Relaxed structures from a DFT study of Zn on Si's site next to interstitial H in Si (Fd-3m)

They can include metastable forms, forms that only their symmetry keeps from distorting, and reference structures, such as a clean host or a free molecule. Many lattices were held, and may come from another functional. Learned potentials proposed many of the starting structures, and made any amorphous part.

A supercell with the defect (1 H, 215 Si and 1 Zn atoms, charge -1), relaxed in r2SCAN:
217
Lattice="16.3327 0 0 0 0 16.3327 0 -16.3327 0" pbc="T T T"
Si 0.679 -15.653 0.677
Si 6.13 -15.651 0.689
Si 11.567 -15.65 0.68
Si 3.402 -12.934 0.682
Si 8.848 -12.929 0.68
Si 14.288 -12.93 0.68
Si 0.681 -10.203 0.687
Si 6.125 -10.209 0.681
Si 11.569 -10.208 0.678
Si 3.404 -7.484 0.681
Si 8.848 -7.486 0.679
Si 14.29 -7.491 0.681
Si 0.681 -4.764 0.678
Si 6.125 -4.764 0.68
Si 11.57 -4.763 0.678
Si 3.403 -2.042 0.68
Si 8.833 -2.042 0.695
Si 14.291 -2.04 0.675
Si 4.762 -14.292 2.045
Si 10.207 -14.29 2.041
Si 15.652 -14.291 2.039
Si 2.042 -11.572 2.041
Si 7.486 -11.57 2.042
Si 12.928 -11.568 2.04
Si 4.764 -8.848 2.041
Si 10.208 -8.847 2.04
Si 15.65 -8.848 2.034
Si 2.042 -6.123 2.04
Si 7.487 -6.125 2.04
Si 12.928 -6.126 2.037
Si 4.764 -3.403 2.04
Si 10.208 -3.404 2.04
Si 15.651 -3.403 2.037
Si 2.041 -0.68 2.039
Si 12.93 -0.68 2.039
Si 7.477 -0.681 2.051
Si 3.398 -15.653 3.406
Si 8.838 -15.651 3.397
Si 14.288 -15.651 3.402
Si 0.677 -12.93 3.403
Si 6.123 -12.932 3.404
Si 11.567 -12.93 3.402
Si 3.404 -10.213 3.402
Si 8.847 -10.209 3.403
Si 14.288 -10.199 3.393
Si 0.683 -7.502 3.388
Si 6.125 -7.487 3.402
Si 11.567 -7.485 3.402
Si 3.405 -4.763 3.402
Si 8.848 -4.764 3.402
Si 14.289 -4.767 3.397
Si 0.678 -2.042 3.4
Si 6.119 -2.043 3.408
Si 11.567 -2.042 3.4
Si 15.648 -11.553 4.748
Si 15.648 -6.155 4.735
Si 10.195 -0.679 4.749
Si 2.035 -14.293 4.769
Si 7.483 -14.292 4.765
Si 12.927 -14.288 4.763
Si 4.762 -11.573 4.766
Si 10.206 -11.57 4.764
Si 2.043 -8.853 4.761
Si 7.486 -8.848 4.764
Si 12.926 -8.847 4.762
Si 4.765 -6.126 4.763
Si 10.209 -6.123 4.764
Si 2.042 -3.404 4.76
Si 7.487 -3.403 4.763
Si 12.932 -3.402 4.762
Si 4.761 -0.682 4.766
Si 15.65 -0.681 4.761
Si 6.121 -15.653 6.129
Si 11.553 -15.66 6.105
Si 0.656 -15.639 6.13
Si 3.397 -12.932 6.13
Si 8.846 -12.934 6.126
Si 14.292 -12.907 6.104
Si 0.68 -10.211 6.124
Si 6.125 -10.213 6.124
Si 11.565 -10.207 6.125
Si 3.407 -7.495 6.12
Si 8.846 -7.484 6.124
Si 14.287 -7.49 6.125
Si 0.685 -4.813 6.078
Si 6.126 -4.763 6.122
Si 11.57 -4.762 6.127
Si 3.398 -2.036 6.129
Si 8.848 -2.042 6.125
Si 14.287 -2.038 6.125
Si 15.65 -3.474 7.416
Si 4.759 -14.293 7.492
Si 10.21 -14.291 7.483
Si 15.62 -14.265 7.473
Si 2.034 -11.574 7.493
Si 7.486 -11.572 7.486
Si 12.924 -11.567 7.484
Si 4.767 -8.853 7.485
Si 15.651 -8.851 7.485
Si 10.206 -8.845 7.485
Si 2.047 -6.139 7.48
Si 7.487 -6.123 7.486
Si 12.931 -6.123 7.49
Si 4.767 -3.403 7.486
Si 10.214 -3.396 7.491
Si 2.044 -0.652 7.483
Si 7.488 -0.68 7.487
Si 12.916 -0.661 7.47
Si 0.828 -2.241 8.699
Si 8.851 -15.653 8.848
Si 14.249 -15.612 8.795
Si 3.404 -10.211 8.847
Si 8.841 -10.203 8.846
Si 14.29 -10.212 8.848
Si 0.681 -7.491 8.847
Si 6.139 -7.501 8.844
Si 11.566 -7.487 8.848
Si 3.449 -4.813 8.843
Si 8.85 -4.764 8.846
Si 6.127 -2.042 8.849
Si 11.581 -2.038 8.849
Si 3.397 -15.639 8.871
Si 0.676 -12.941 8.852
Si 6.124 -12.93 8.85
Si 11.547 -12.91 8.853
Si 14.288 -4.76 8.856
H 16.154 -1.757 9.699
Si 2.054 -14.265 10.24
Si 7.488 -14.291 10.208
Si 12.914 -14.275 10.176
Si 4.779 -11.553 10.212
Si 10.194 -11.555 10.208
Si 15.65 -11.575 10.21
Si 2.043 -8.851 10.209
Si 7.493 -8.848 10.21
Si 12.931 -8.848 10.207
Si 4.792 -6.155 10.212
Si 10.201 -6.132 10.211
Si 15.654 -6.127 10.206
Si 2.11 -3.473 10.21
Si 7.49 -3.402 10.209
Si 12.929 -3.398 10.231
Si 4.766 -0.681 10.21
Si 10.217 -0.678 10.208
Zn 15.42 -0.394 10.441
Si 6.126 -15.651 11.572
Si 11.583 -15.652 11.566
Si 0.734 -15.611 11.612
Si 3.423 -12.907 11.568
Si 8.847 -12.93 11.572
Si 14.295 -12.949 11.565
Si 0.679 -10.212 11.57
Si 6.134 -10.199 11.572
Si 11.571 -10.211 11.57
Si 3.402 -7.49 11.573
Si 8.846 -7.49 11.57
Si 14.29 -7.486 11.57
Si 0.671 -4.76 11.572
Si 6.13 -4.767 11.571
Si 11.562 -4.772 11.559
Si 3.402 -2.038 11.573
Si 8.852 -2.04 11.569
Si 14.25 -2.047 11.61
Si 4.765 -14.288 12.933
Si 10.214 -14.296 12.924
Si 15.685 -14.275 12.946
Si 2.044 -11.567 12.936
Si 7.487 -11.568 12.932
Si 12.938 -11.578 12.922
Si 4.765 -8.847 12.934
Si 10.212 -8.847 12.93
Si 15.653 -8.848 12.93
Si 2.037 -6.123 12.929
Si 7.49 -6.126 12.932
Si 12.931 -6.12 12.929
Si 4.766 -3.402 12.928
Si 10.212 -3.402 12.931
Si 15.629 -3.398 12.932
Si 2.058 -0.661 12.945
Si 7.489 -0.68 12.93
Si 12.902 -0.702 12.958
Si 3.423 -15.66 14.307
Si 8.847 -15.65 14.293
Si 14.294 -15.652 14.277
Si 0.674 -12.91 14.313
Si 6.125 -12.93 14.293
Si 11.572 -12.933 14.288
Si 3.403 -10.207 14.295
Si 8.849 -10.208 14.291
Si 14.29 -10.211 14.29
Si 0.679 -7.487 14.294
Si 6.125 -7.485 14.293
Si 11.572 -7.484 14.288
Si 3.4 -4.762 14.29
Si 8.85 -4.763 14.29
Si 14.301 -4.772 14.298
Si 0.679 -2.038 14.279
Si 6.127 -2.042 14.293
Si 11.541 -2.034 14.319
Si 2.044 -14.291 15.65
Si 12.936 -14.296 15.646
Si 10.211 -11.571 15.649
Si 12.93 -8.847 15.648
Si 10.21 -6.124 15.65
Si 2.037 -3.396 15.646
Si 12.929 -3.402 15.648
Si 15.652 -0.678 15.644
Si 7.487 -14.29 15.653
Si 4.763 -11.57 15.654
Si 15.652 -11.555 15.666
Si 2.043 -8.845 15.654
Si 7.487 -8.847 15.652
Si 4.763 -6.123 15.651
Si 15.649 -6.132 15.659
Si 7.488 -3.404 15.652
Si 4.778 -0.679 15.665
Si 10.187 -0.68 15.673
